Relaxed structures from a DFT study of interstitial He at the coherent twin boundary on (111) in Si (Fd-3m)

They can include metastable forms, forms that only their symmetry keeps from distorting, and reference structures, such as a clean host or a free molecule. Many lattices were held, and may come from another functional. Learned potentials proposed many of the starting structures, and made any amorphous part.

A periodic cell with the fault and a point defect at one site (1 He and 288 Si atoms), relaxed in r2SCAN:
289
Lattice="11.54 -6.6626 0 0 13.3252 0 0 0 37.7229" pbc="T T T"
Si 9.617 -3.332 2.338
Si 3.848 -0.008 2.332
Si 7.695 -0.002 2.339
Si 1.918 3.333 2.332
Si 5.776 3.333 2.332
Si 9.618 3.33 2.339
Si 0 6.661 2.338
Si 3.848 6.662 2.339
Si 7.695 6.662 2.338
Si 1.924 9.991 2.338
Si 5.771 9.991 2.339
Si 0 13.323 2.339
Si 7.695 -4.443 3.124
Si 5.772 -1.113 3.123
Si 9.618 -1.112 3.126
Si -0.001 2.219 3.123
Si 3.847 2.219 3.092
Si 7.696 2.219 3.123
Si 1.924 5.552 3.123
Si 5.772 5.552 3.123
Si 9.617 5.551 3.125
Si 0.001 8.882 3.125
Si 3.848 8.882 3.125
Si 1.924 12.211 3.123
Si 3.846 2.22 5.432
Si 7.694 -4.443 5.48
Si 11.536 -4.443 5.478
Si 5.773 -1.115 5.478
Si 9.619 -1.113 5.482
Si 7.697 2.218 5.479
Si 9.615 5.55 5.482
Si 1.922 5.555 5.478
Si 5.771 5.555 5.478
Si 0 8.883 5.481
Si 3.847 8.885 5.481
Si 1.921 12.211 5.478
Si 3.847 -2.22 6.267
Si 7.695 -2.223 6.265
Si 1.914 1.104 6.258
Si 5.778 1.105 6.257
Si 9.619 1.108 6.265
Si 0.002 4.44 6.267
Si 7.692 4.439 6.266
Si 11.538 4.44 6.265
Si 3.847 4.451 6.258
Si 1.923 7.775 6.265
Si 5.77 7.775 6.265
Si 9.615 7.771 6.265
He 3.848 2.222 7.827
Si 7.697 -2.228 8.619
Si 11.536 -2.22 8.623
Si 1.884 1.088 8.635
Si 5.808 1.087 8.634
Si 9.623 1.109 8.619
Si 7.695 4.443 8.622
Si 11.535 4.435 8.619
Si 3.846 4.486 8.634
Si 1.919 7.78 8.619
Si 5.772 7.779 8.62
Si 9.608 7.772 8.619
Si 3.846 11.101 8.622
Si 5.772 -3.329 9.41
Si 9.617 -3.336 9.41
Si 3.846 -0.009 9.416
Si 7.718 -0.015 9.419
Si 1.915 3.336 9.415
Si 5.777 3.335 9.415
Si 9.615 3.327 9.41
Si 11.513 6.647 9.419
Si 0.003 6.663 9.41
Si 3.846 6.691 9.419
Si 7.689 6.663 9.41
Si 1.92 9.997 9.411
Si 5.77 -3.33 11.785
Si 9.616 -3.332 11.785
Si 3.847 -0.003 11.787
Si 7.697 -0.002 11.791
Si 1.919 3.334 11.786
Si 5.772 3.334 11.786
Si 9.615 3.331 11.785
Si 0 6.663 11.785
Si 3.846 6.668 11.791
Si 7.691 6.663 11.785
Si 11.535 6.661 11.791
Si 1.922 9.995 11.785
Si 9.613 -5.551 12.576
Si 7.693 -2.223 12.576
Si 11.538 -2.22 12.576
Si 1.922 1.11 12.571
Si 5.77 1.111 12.572
Si 9.618 1.111 12.576
Si 3.846 4.443 12.571
Si 7.693 4.443 12.576
Si 11.538 4.44 12.576
Si 1.921 7.775 12.576
Si 5.77 7.775 12.576
Si 3.845 11.103 12.576
Si 9.616 -5.551 14.928
Si 3.846 -2.221 14.928
Si 7.693 -2.221 14.928
Si 11.538 -2.219 14.928
Si 1.923 1.111 14.925
Si 5.77 1.111 14.925
Si 9.617 1.112 14.928
Si 3.846 4.443 14.925
Si 7.694 4.443 14.928
Si 1.922 7.775 14.929
Si 5.771 7.775 14.929
Si -0.001 11.105 14.929
Si 7.693 -4.441 15.714
Si 1.923 -1.109 15.71
Si 5.769 -1.109 15.71
Si 9.616 -1.109 15.712
Si 0 2.222 15.71
Si 3.846 2.222 15.709
Si 7.693 2.222 15.711
Si 1.923 5.553 15.71
Si 5.769 5.553 15.71
Si 9.617 5.554 15.712
Si -0.001 8.885 15.713
Si 3.846 8.884 15.712
Si 7.694 -4.44 18.068
Si 1.924 -1.109 18.065
Si 5.77 -1.109 18.065
Si 9.617 -1.109 18.067
Si 0 2.222 18.065
Si 3.847 2.223 18.064
Si 7.694 2.222 18.066
Si 1.924 5.554 18.065
Si 5.77 5.554 18.065
Si 9.617 5.554 18.067
Si 0 8.885 18.067
Si 3.847 8.885 18.067
Si 3.847 0.002 18.849
Si 1.924 3.333 18.849
Si 5.77 3.333 18.849
Si 5.77 -3.329 18.851
Si 9.617 -3.33 18.85
Si 0.001 0.002 18.85
Si 7.693 0.002 18.85
Si 9.617 3.333 18.851
Si 0 6.664 18.85
Si 3.847 6.664 18.85
Si 7.693 6.664 18.85
Si 1.924 9.996 18.85
Si 5.771 -3.33 21.205
Si 9.618 -3.33 21.205
Si 0.001 0.002 21.205
Si 3.848 0.002 21.204
Si 7.695 0.002 21.205
Si 1.925 3.333 21.204
Si 5.771 3.333 21.205
Si 9.618 3.333 21.205
Si 0.001 6.664 21.205
Si 3.848 6.664 21.205
Si 7.695 6.664 21.205
Si 1.925 9.996 21.205
Si 9.618 -5.551 21.989
Si 3.848 -2.219 21.989
Si 7.695 -2.219 21.989
Si 1.925 1.112 21.989
Si 5.771 1.112 21.989
Si 9.618 1.112 21.989
Si 0.001 4.443 21.989
Si 3.848 4.443 21.989
Si 7.694 4.443 21.989
Si 1.925 7.775 21.989
Si 5.771 7.775 21.99
Si 0.001 11.106 21.99
Si 9.619 -5.551 24.344
Si 3.849 -2.22 24.344
Si 7.696 -2.22 24.344
Si 1.926 1.112 24.344
Si 5.772 1.112 24.344
Si 9.619 1.112 24.344
Si 0.003 4.443 24.344
Si 3.849 4.443 24.344
Si 7.696 4.443 24.344
Si 1.926 7.774 24.344
Si 5.772 7.774 24.344
Si 0.002 11.105 24.344
Si 7.695 -4.441 25.128
Si 1.925 -1.109 25.128
Si 5.772 -1.109 25.128
Si 9.619 -1.11 25.128
Si 0.002 2.222 25.128
Si 3.849 2.222 25.128
Si 7.695 2.222 25.128
Si 1.925 5.553 25.128
Si 5.772 5.553 25.128
Si 9.619 5.553 25.128
Si 0.002 8.884 25.128
Si 3.849 8.885 25.128
Si 7.696 -4.441 27.481
Si 1.926 -1.11 27.481
Si 5.773 -1.11 27.481
Si 9.62 -1.11 27.481
Si 0.003 2.221 27.481
Si 3.85 2.221 27.481
Si 7.696 2.221 27.481
Si 1.926 5.553 27.481
Si 5.773 5.553 27.481
Si 9.62 5.553 27.481
Si 0.003 8.884 27.481
Si 3.85 8.884 27.481
Si 5.773 -3.331 28.268
Si 9.619 -3.331 28.269
Si 0.003 0 28.268
Si 3.85 0 28.269
Si 7.696 0 28.268
Si 1.926 3.332 28.268
Si 5.773 3.332 28.268
Si 9.619 3.332 28.269
Si 0.003 6.663 28.269
Si 3.85 6.663 28.268
Si 7.696 6.663 28.269
Si 1.926 9.994 28.269
Si 5.773 -3.332 30.642
Si 9.62 -3.332 30.642
Si 0.004 0 30.642
Si 3.85 0 30.642
Si 7.696 0 30.641
Si 1.927 3.331 30.642
Si 5.773 3.331 30.642
Si 9.62 3.331 30.642
Si 0.003 6.662 30.642
Si 3.85 6.662 30.642
Si 7.697 6.662 30.642
Si 1.927 9.993 30.642
Si 7.697 -4.442 31.43
Si 1.927 -1.111 31.43
Si 5.773 -1.111 31.43
Si 9.62 -1.111 31.429
Si 0.004 2.221 31.43
Si 3.85 2.221 31.43
Si 7.697 2.22 31.43
Si 1.927 5.552 31.43
Si 5.773 5.552 31.43
Si 9.621 5.552 31.429
Si 0.003 8.883 31.43
Si 3.85 8.883 31.429
Si 7.696 -4.443 33.783
Si 1.926 -1.112 33.782
Si 5.773 -1.112 33.782
Si 9.619 -1.111 33.782
Si 0.003 2.22 33.782
Si 3.85 2.22 33.783
Si 7.696 2.22 33.782
Si 1.926 5.551 33.782
Si 5.773 5.551 33.783
Si 9.62 5.551 33.782
Si 0.003 8.882 33.783
Si 3.85 8.881 33.782
Si 9.62 -5.553 34.567
Si 3.85 -2.223 34.565
Si 7.696 -2.222 34.566
Si 1.926 1.109 34.566
Si 5.773 1.109 34.566
Si 9.62 1.109 34.566
Si 0.002 4.441 34.565
Si 3.85 4.441 34.566
Si 7.697 4.441 34.565
Si 1.926 7.772 34.566
Si 5.773 7.772 34.567
Si 0.003 11.103 34.567
Si 9.619 -5.554 36.922
Si 7.695 -2.223 36.921
Si 1.925 1.109 36.921
Si 5.773 1.108 36.921
Si 9.618 1.109 36.921
Si 0 4.441 36.919
Si 3.849 4.441 36.921
Si 7.697 4.441 36.919
Si 1.925 7.771 36.921
Si 5.772 7.771 36.922
Si 0.002 11.103 36.921
Si 3.849 11.1 36.919
Si 5.772 -3.334 37.706
Si 9.618 -3.332 37.706
Si 0.002 -0.002 37.707
Si 3.849 -0.005 37.701
Si 7.696 -0.002 37.707
Si 1.923 3.331 37.702
Si 5.775 3.331 37.702
Si 9.619 3.33 37.706
Si 0.001 6.661 37.706
Si 3.849 6.661 37.707
Si 7.696 6.661 37.706
Si 1.925 9.991 37.706

A periodic cell with the fault and a point defect at one site (1 He and 288 Si atoms), relaxed in r2SCAN:
289
Lattice="11.54 -6.6626 0 0 13.3252 0 0 0 37.7229" pbc="T T T"
Si 5.771 -3.333 2.341
Si 9.619 -3.333 2.342
Si 0.002 -0.001 2.34
Si 3.848 -0.001 2.34
Si 7.694 -0.001 2.341
Si 1.925 3.33 2.34
Si 5.771 3.33 2.343
Si 9.618 3.33 2.341
Si 0.001 6.661 2.341
Si 3.848 6.661 2.341
Si 7.695 6.661 2.341
Si 1.925 9.993 2.342
Si 7.695 -4.443 3.126
Si 1.925 -1.111 3.126
Si 5.771 -1.112 3.125
Si 9.618 -1.112 3.126
Si 0.002 2.219 3.126
Si 3.848 2.219 3.126
Si 7.695 2.22 3.126
Si 1.925 5.551 3.125
Si 5.772 5.551 3.126
Si 9.618 5.551 3.125
Si 0.001 8.882 3.126
Si 3.848 8.882 3.126
Si 7.694 -4.443 5.481
Si 1.925 -1.111 5.481
Si 5.771 -1.112 5.481
Si 9.618 -1.112 5.481
Si 0.002 2.22 5.481
Si 3.847 2.219 5.481
Si 7.695 2.22 5.481
Si 1.925 5.551 5.481
Si 5.771 5.551 5.481
Si 9.618 5.551 5.481
Si 0.001 8.882 5.481
Si 3.848 8.882 5.481
Si 9.618 -5.553 6.265
Si 3.848 -2.222 6.265
Si 7.695 -2.222 6.265
Si 1.925 1.109 6.266
Si 5.771 1.109 6.265
Si 9.618 1.109 6.265
Si 0.001 4.441 6.265
Si 3.848 4.441 6.265
Si 7.695 4.441 6.265
Si 1.925 7.772 6.265
Si 5.772 7.772 6.265
Si 0.002 11.103 6.265
Si 9.617 -5.553 8.618
Si 3.847 -2.222 8.618
Si 7.694 -2.222 8.618
Si 1.924 1.11 8.619
Si 5.77 1.11 8.618
Si 9.617 1.109 8.618
Si 0 4.441 8.618
Si 3.847 4.441 8.618
Si 7.694 4.441 8.618
Si 1.924 7.772 8.618
Si 5.77 7.772 8.618
Si 0 11.103 8.618
Si 5.771 -3.332 9.406
Si 9.617 -3.332 9.406
Si 0.001 -0.001 9.406
Si 3.847 -0.001 9.406
Si 7.694 -0.001 9.406
Si 1.924 3.331 9.406
Si 5.771 3.331 9.406
Si 9.617 3.33 9.406
Si 0.001 6.662 9.406
Si 3.847 6.662 9.406
Si 7.694 6.662 9.406
Si 1.924 9.993 9.406
Si 5.77 -3.332 11.78
Si 9.617 -3.332 11.78
Si 0 0 11.78
Si 3.847 0 11.78
Si 7.693 0 11.78
Si 1.923 3.331 11.78
Si 5.77 3.331 11.78
Si 9.617 3.331 11.78
Si 0 6.662 11.78
Si 3.847 6.662 11.78
Si 7.694 6.662 11.78
Si 1.923 9.994 11.78
Si 9.617 -5.553 12.568
Si 3.847 -2.221 12.568
Si 7.693 -2.221 12.568
Si 1.923 1.11 12.567
Si 5.77 1.11 12.568
Si 9.617 1.11 12.568
Si 0 4.441 12.568
Si 3.847 4.441 12.568
Si 7.693 4.441 12.568
Si 1.923 7.773 12.568
Si 5.77 7.773 12.568
Si 0 11.104 12.568
Si 9.616 -5.552 14.921
Si 3.846 -2.221 14.921
Si 7.693 -2.22 14.921
Si 1.923 1.111 14.92
Si 5.77 1.111 14.921
Si 9.616 1.111 14.921
Si 0 4.442 14.921
Si 3.846 4.442 14.921
Si 7.693 4.442 14.921
Si 1.923 7.773 14.921
Si 5.77 7.773 14.921
Si 0 11.105 14.921
Si 7.693 -4.441 15.705
Si 1.923 -1.11 15.704
Si 5.769 -1.11 15.705
Si 9.616 -1.11 15.705
Si 0 2.221 15.705
Si 3.846 2.221 15.705
Si 7.693 2.221 15.705
Si 1.923 5.552 15.705
Si 5.77 5.553 15.705
Si 9.616 5.552 15.705
Si -0.001 8.884 15.705
Si 3.846 8.884 15.705
Si 7.693 -4.441 18.06
Si 1.923 -1.109 18.059
Si 5.769 -1.109 18.06
Si 9.616 -1.11 18.06
Si 0 2.221 18.059
Si 3.846 2.221 18.059
Si 7.693 2.222 18.06
Si 1.923 5.553 18.061
Si 5.77 5.553 18.06
Si 9.616 5.553 18.061
Si -0.001 8.884 18.06
Si 3.846 8.884 18.06
Si 5.769 -3.33 18.845
Si 9.617 -3.331 18.843
Si 0 0.001 18.845
Si 3.846 0.001 18.845
Si 7.692 0.001 18.845
Si 1.923 3.332 18.845
Si 5.769 3.332 18.843
Si 9.616 3.332 18.845
Si -0.001 6.663 18.845
Si 3.846 6.663 18.845
Si 7.693 6.664 18.845
Si 1.923 9.995 18.843
Si 5.769 -3.33 21.2
Si 9.618 -3.331 21.198
Si 0 0.001 21.201
Si 3.846 0.001 21.201
Si 7.693 0.001 21.2
Si 1.923 3.332 21.201
Si 5.768 3.332 21.198
Si 9.616 3.332 21.2
Si -0.001 6.663 21.2
Si 3.846 6.663 21.2
Si 7.693 6.664 21.2
Si 1.923 9.996 21.198
Si 9.616 -5.551 21.985
Si 3.845 -2.22 21.985
Si 7.695 -2.221 21.982
Si 1.923 1.111 21.988
Si 5.769 1.112 21.985
Si 9.616 1.111 21.985
Si -0.001 4.442 21.985
Si 3.846 4.442 21.985
Si 7.691 4.442 21.982
Si 1.923 7.776 21.982
Si 5.769 7.774 21.985
Si 0 11.106 21.985
Si 9.617 -5.551 24.341
Si 3.846 -2.22 24.341
Si 7.697 -2.222 24.336
Si 1.923 1.111 24.345
Si 5.769 1.111 24.341
Si 9.616 1.111 24.34
Si 0 4.442 24.341
Si 3.846 4.442 24.341
Si 7.689 4.44 24.336
Si 1.923 7.778 24.336
Si 5.77 7.774 24.34
Si 0.001 11.105 24.341
Si 7.693 -4.442 25.125
Si 1.923 -1.11 25.131
Si 5.774 -1.113 25.115
Si 9.617 -1.11 25.124
Si 0 2.222 25.131
Si 3.846 2.222 25.131
Si 7.693 2.221 25.124
Si 11.539 2.222 25.124
Si 1.923 5.558 25.116
Si 5.769 5.553 25.125
Si 9.612 5.55 25.116
Si 3.847 8.885 25.125
Si 7.695 -4.444 27.478
Si 1.924 -1.111 27.485
Si 5.79 -1.121 27.466
Si 9.62 -1.11 27.478
Si 0 2.221 27.485
Si 3.847 2.221 27.485
Si 7.692 2.219 27.478
Si 11.539 2.224 27.478
Si 9.598 5.542 27.466
Si 1.924 5.574 27.466
Si 5.768 5.553 27.478
Si 3.849 8.886 27.478
Si 9.616 -3.33 28.267
Si 3.88 -0.019 28.26
Si 7.698 -0.001 28.267
Si 11.539 0.005 28.267
Si 5.771 3.332 28.267
Si 9.613 3.328 28.267
Si 1.923 3.37 28.26
Si 11.507 6.644 28.26
Si 3.848 6.668 28.267
Si 7.689 6.662 28.267
Si 1.923 9.993 28.267
Si 5.774 9.99 28.267
He 1.924 1.111 29.449
Si 5.774 -3.335 30.642
Si 9.616 -3.331 30.641
Si 3.88 -0.019 30.648
Si 7.699 -0.001 30.642
Si 5.772 3.332 30.641
Si 9.613 3.328 30.642
Si 1.924 3.37 30.649
Si 11.507 6.643 30.648
Si -0.001 6.668 30.642
Si 3.849 6.668 30.642
Si 7.689 6.661 30.642
Si 1.924 9.992 30.641
Si 7.696 -4.444 31.43
Si 1.924 -1.111 31.423
Si 5.79 -1.121 31.442
Si 9.62 -1.11 31.43
Si 0 2.221 31.423
Si 3.848 2.221 31.423
Si 7.692 2.218 31.43
Si 9.598 5.541 31.443
Si 1.924 5.575 31.442
Si 5.768 5.552 31.43
Si -0.001 8.886 31.43
Si 3.849 8.886 31.43
Si 7.695 -4.443 33.784
Si 1.924 -1.111 33.778
Si 5.776 -1.114 33.793
Si 9.618 -1.111 33.784
Si 0.001 2.22 33.778
Si 3.847 2.22 33.778
Si 7.694 2.219 33.784
Si 9.612 5.549 33.793
Si 1.924 5.557 33.793
Si 5.77 5.552 33.784
Si 0 8.883 33.784
Si 3.848 8.883 33.784
Si 9.619 -5.553 34.568
Si 3.847 -2.221 34.568
Si 7.698 -2.224 34.573
Si 1.924 1.11 34.564
Si 5.77 1.11 34.568
Si 9.617 1.11 34.569
Si 0.001 4.44 34.568
Si 3.848 4.44 34.568
Si 7.69 4.439 34.573
Si 1.924 7.777 34.573
Si 5.771 7.772 34.569
Si 0.001 11.104 34.568
Si 9.618 -5.553 36.923
Si 3.847 -2.222 36.923
Si 7.697 -2.223 36.927
Si 1.924 1.109 36.92
Si 5.771 1.109 36.923
Si 9.618 1.109 36.924
Si 0.001 4.44 36.923
Si 3.848 4.44 36.923
Si 7.692 4.439 36.927
Si 1.925 7.774 36.927
Si 5.771 7.772 36.924
Si 0.001 11.103 36.923
Si 5.771 -3.332 37.708
Si 9.62 -3.333 37.711
Si 0.002 -0.001 37.707
Si 3.847 -0.001 37.707
Si 7.694 -0.001 37.708
Si 1.925 3.33 37.708
Si 5.77 3.329 37.711
Si 9.618 3.33 37.708
Si 0.001 6.661 37.708
Si 3.848 6.662 37.708
Si 7.695 6.661 37.708
Si 1.925 9.994 37.711

A periodic cell with the fault and a point defect at one site (1 He and 288 Si atoms), relaxed in r2SCAN:
289
Lattice="11.54 -6.6626 0 0 13.3252 0 0 0 37.7229" pbc="T T T"
Si 11.539 -6.66 2.34
Si 5.767 -3.327 2.337
Si 9.615 -3.328 2.339
Si 3.844 0.003 2.34
Si 7.691 0.003 2.339
Si 11.538 0.003 2.339
Si 1.921 3.333 2.337
Si 5.768 3.334 2.339
Si 9.616 3.336 2.337
Si 3.845 6.666 2.339
Si 7.692 6.666 2.339
Si 1.921 9.998 2.34
Si 7.69 -4.437 3.121
Si 11.539 -4.439 3.124
Si 1.922 -1.107 3.127
Si 5.768 -1.107 3.124
Si 9.615 -1.107 3.124
Si 3.845 2.224 3.124
Si 7.694 2.226 3.121
Si 11.538 2.225 3.124
Si 1.922 5.553 3.121
Si 5.768 5.556 3.124
Si 9.615 5.556 3.124
Si 3.845 8.888 3.124
Si 7.687 -4.436 5.475
Si 11.538 -4.439 5.48
Si 1.921 -1.107 5.484
Si 5.767 -1.107 5.48
Si 9.614 -1.107 5.479
Si 3.844 2.224 5.48
Si 7.695 2.227 5.474
Si 11.538 2.225 5.48
Si 1.921 5.551 5.475
Si 5.768 5.556 5.479
Si 9.615 5.555 5.48
Si 3.844 8.888 5.48
Si 9.61 -5.545 6.255
Si 3.845 -2.217 6.269
Si 7.691 -2.216 6.263
Si 11.537 -2.218 6.263
Si 1.921 1.114 6.27
Si 5.773 1.117 6.254
Si 9.616 1.114 6.263
Si 3.845 4.445 6.263
Si 7.691 4.447 6.263
Si 11.538 4.446 6.269
Si 1.921 7.771 6.255
Si 5.767 7.777 6.263
Si 9.595 -5.537 8.605
Si 3.845 -2.217 8.624
Si 7.69 -2.214 8.617
Si 11.536 -2.219 8.617
Si 1.921 1.115 8.625
Si 5.787 1.126 8.605
Si 9.617 1.115 8.617
Si 3.846 4.443 8.617
Si 7.693 4.449 8.617
Si 11.538 4.446 8.624
Si 1.921 7.755 8.605
Si 5.765 7.777 8.617
Si 11.505 -6.639 9.399
Si 5.769 -3.328 9.406
Si 9.611 -3.323 9.406
Si 3.878 0.024 9.399
Si 7.696 0.006 9.406
Si 11.537 0 9.406
Si 1.921 3.338 9.406
Si 5.772 3.339 9.405
Si 9.614 3.335 9.406
Si 3.846 6.662 9.406
Si 7.686 6.668 9.406
Si 1.922 9.96 9.399
He 1.921 -1.105 10.594
Si 11.506 -6.638 11.787
Si 5.77 -3.327 11.78
Si 9.612 -3.322 11.781
Si 3.879 0.024 11.787
Si 7.697 0.007 11.78
Si 11.538 0 11.78
Si 1.922 3.338 11.78
Si 5.773 3.34 11.78
Si 9.614 3.336 11.78
Si 3.847 6.663 11.781
Si 7.687 6.669 11.781
Si 1.922 9.961 11.788
Si 9.596 -5.536 12.581
Si 3.846 -2.216 12.562
Si 7.691 -2.213 12.569
Si 11.537 -2.218 12.569
Si 1.922 1.116 12.561
Si 5.788 1.127 12.581
Si 9.619 1.116 12.569
Si 3.847 4.444 12.569
Si 7.694 4.45 12.569
Si 11.538 4.447 12.562
Si 1.922 7.756 12.581
Si 5.766 7.778 12.569
Si 9.611 -5.543 14.932
Si 3.846 -2.215 14.917
Si 7.693 -2.214 14.923
Si 1.923 1.116 14.916
Si 5.774 1.119 14.931
Si 9.617 1.116 14.923
Si -0.001 4.447 14.923
Si 3.847 4.447 14.923
Si 7.693 4.449 14.923
Si 1.923 7.773 14.932
Si 5.769 7.779 14.923
Si 0 11.11 14.917
Si 7.689 -4.433 15.712
Si 1.923 -1.105 15.703
Si 5.769 -1.105 15.706
Si 9.616 -1.105 15.708
Si 0 2.226 15.706
Si 3.845 2.226 15.706
Si 7.697 2.229 15.712
Si 1.923 5.553 15.712
Si 5.77 5.558 15.708
Si 9.617 5.558 15.706
Si 0 8.89 15.706
Si 3.846 8.89 15.707
Si 7.692 -4.435 18.066
Si 1.923 -1.105 18.059
Si 5.77 -1.105 18.062
Si 9.617 -1.105 18.063
Si 0.001 2.226 18.062
Si 3.846 2.226 18.062
Si 7.695 2.228 18.065
Si 1.923 5.556 18.066
Si 5.77 5.558 18.063
Si 9.617 5.557 18.062
Si 0 8.89 18.062
Si 3.847 8.89 18.062
Si 5.769 -3.325 18.85
Si 9.617 -3.326 18.847
Si 0.001 0.005 18.846
Si 3.846 0.005 18.846
Si 7.693 0.006 18.847
Si 1.923 3.335 18.849
Si 5.77 3.337 18.847
Si 9.618 3.337 18.849
Si 0 6.668 18.847
Si 3.847 6.668 18.847
Si 7.694 6.668 18.847
Si 1.924 10 18.846
Si 5.77 -3.326 21.204
Si 9.618 -3.326 21.203
Si 0.001 0.005 21.202
Si 3.847 0.005 21.202
Si 7.694 0.005 21.202
Si 1.924 3.336 21.204
Si 5.77 3.336 21.203
Si 9.618 3.337 21.204
Si 0.001 6.668 21.203
Si 3.847 6.668 21.203
Si 7.694 6.668 21.203
Si 1.924 10 21.202
Si 9.617 -5.547 21.987
Si 3.847 -2.215 21.988
Si 7.694 -2.216 21.988
Si 1.924 1.115 21.988
Si 5.77 1.115 21.987
Si 9.617 1.116 21.988
Si 0.001 4.447 21.988
Si 3.847 4.447 21.988
Si 7.694 4.447 21.988
Si 1.924 7.779 21.987
Si 5.771 7.778 21.988
Si 0.001 11.11 21.988
Si 9.618 -5.548 24.343
Si 3.847 -2.216 24.343
Si 7.695 -2.216 24.343
Si 1.924 1.114 24.343
Si 5.771 1.115 24.342
Si 9.618 1.115 24.343
Si 0.001 4.446 24.343
Si 3.848 4.446 24.343
Si 7.694 4.446 24.343
Si 1.925 7.778 24.342
Si 5.771 7.777 24.343
Si 0.001 11.109 24.343
Si 7.694 -4.437 25.127
Si 1.924 -1.106 25.128
Si 5.771 -1.106 25.127
Si 9.618 -1.106 25.127
Si 0.001 2.225 25.127
Si 3.847 2.225 25.127
Si 7.694 2.225 25.127
Si 1.924 5.557 25.127
Si 5.771 5.556 25.127
Si 9.618 5.556 25.127
Si 0.001 8.888 25.127
Si 3.848 8.888 25.127
Si 7.695 -4.438 27.48
Si 1.925 -1.107 27.481
Si 5.771 -1.107 27.48
Si 9.618 -1.107 27.48
Si 0.001 2.225 27.48
Si 3.848 2.225 27.48
Si 7.695 2.225 27.48
Si 1.925 5.556 27.48
Si 5.771 5.556 27.48
Si 9.618 5.556 27.48
Si 0.001 8.887 27.48
Si 3.848 8.887 27.48
Si 5.771 -3.328 28.268
Si 9.618 -3.328 28.268
Si 0.001 0.004 28.268
Si 3.848 0.004 28.268
Si 7.694 0.004 28.268
Si 1.924 3.335 28.268
Si 5.771 3.335 28.268
Si 9.618 3.335 28.268
Si 0.001 6.666 28.268
Si 3.848 6.666 28.268
Si 7.694 6.666 28.268
Si 1.924 9.997 28.268
Si 5.771 -3.328 30.642
Si 9.617 -3.328 30.642
Si 0.001 0.003 30.642
Si 3.848 0.003 30.642
Si 7.694 0.003 30.642
Si 1.924 3.335 30.642
Si 5.771 3.335 30.642
Si 9.617 3.335 30.642
Si 0.001 6.666 30.642
Si 3.847 6.666 30.642
Si 7.694 6.666 30.642
Si 1.924 9.997 30.642
Si 7.694 -4.438 31.43
Si 1.924 -1.107 31.429
Si 5.771 -1.107 31.43
Si 9.617 -1.107 31.429
Si 0.001 2.224 31.43
Si 3.847 2.224 31.43
Si 7.694 2.224 31.43
Si 1.924 5.556 31.43
Si 5.771 5.556 31.429
Si 9.617 5.556 31.43
Si 0.001 8.887 31.43
Si 3.847 8.887 31.43
Si 7.693 -4.439 33.783
Si 1.923 -1.107 33.782
Si 5.77 -1.108 33.783
Si 9.617 -1.107 33.783
Si 0 2.224 33.783
Si 3.847 2.224 33.783
Si 7.693 2.224 33.783
Si 1.923 5.556 33.783
Si 5.77 5.555 33.783
Si 9.617 5.555 33.783
Si 0 8.887 33.783
Si 3.846 8.887 33.783
Si 9.617 -5.549 34.567
Si 3.846 -2.218 34.566
Si 7.693 -2.218 34.567
Si 1.923 1.113 34.566
Si 5.77 1.113 34.567
Si 9.616 1.114 34.567
Si 0 4.445 34.567
Si 3.846 4.445 34.567
Si 7.693 4.445 34.567
Si 1.923 7.776 34.567
Si 5.77 7.776 34.567
Si 0 11.108 34.567
Si 9.616 -5.549 36.923
Si 3.845 -2.218 36.921
Si 7.692 -2.218 36.922
Si 1.922 1.113 36.921
Si 5.769 1.113 36.922
Si 9.616 1.113 36.922
Si -0.001 4.445 36.922
Si 3.846 4.445 36.922
Si 7.692 4.445 36.922
Si 1.922 7.776 36.922
Si 5.769 7.776 36.922
Si -0.001 11.108 36.922
Si 5.768 -3.328 37.705
Si 9.616 -3.328 37.707
Si -0.001 0.003 37.707
Si 3.845 0.003 37.707
Si 7.692 0.003 37.707
Si 1.922 3.334 37.705
Si 5.769 3.334 37.707
Si 9.616 3.335 37.705
Si -0.001 6.666 37.707
Si 3.846 6.666 37.707
Si 7.692 6.666 37.707
Si 1.922 9.997 37.707
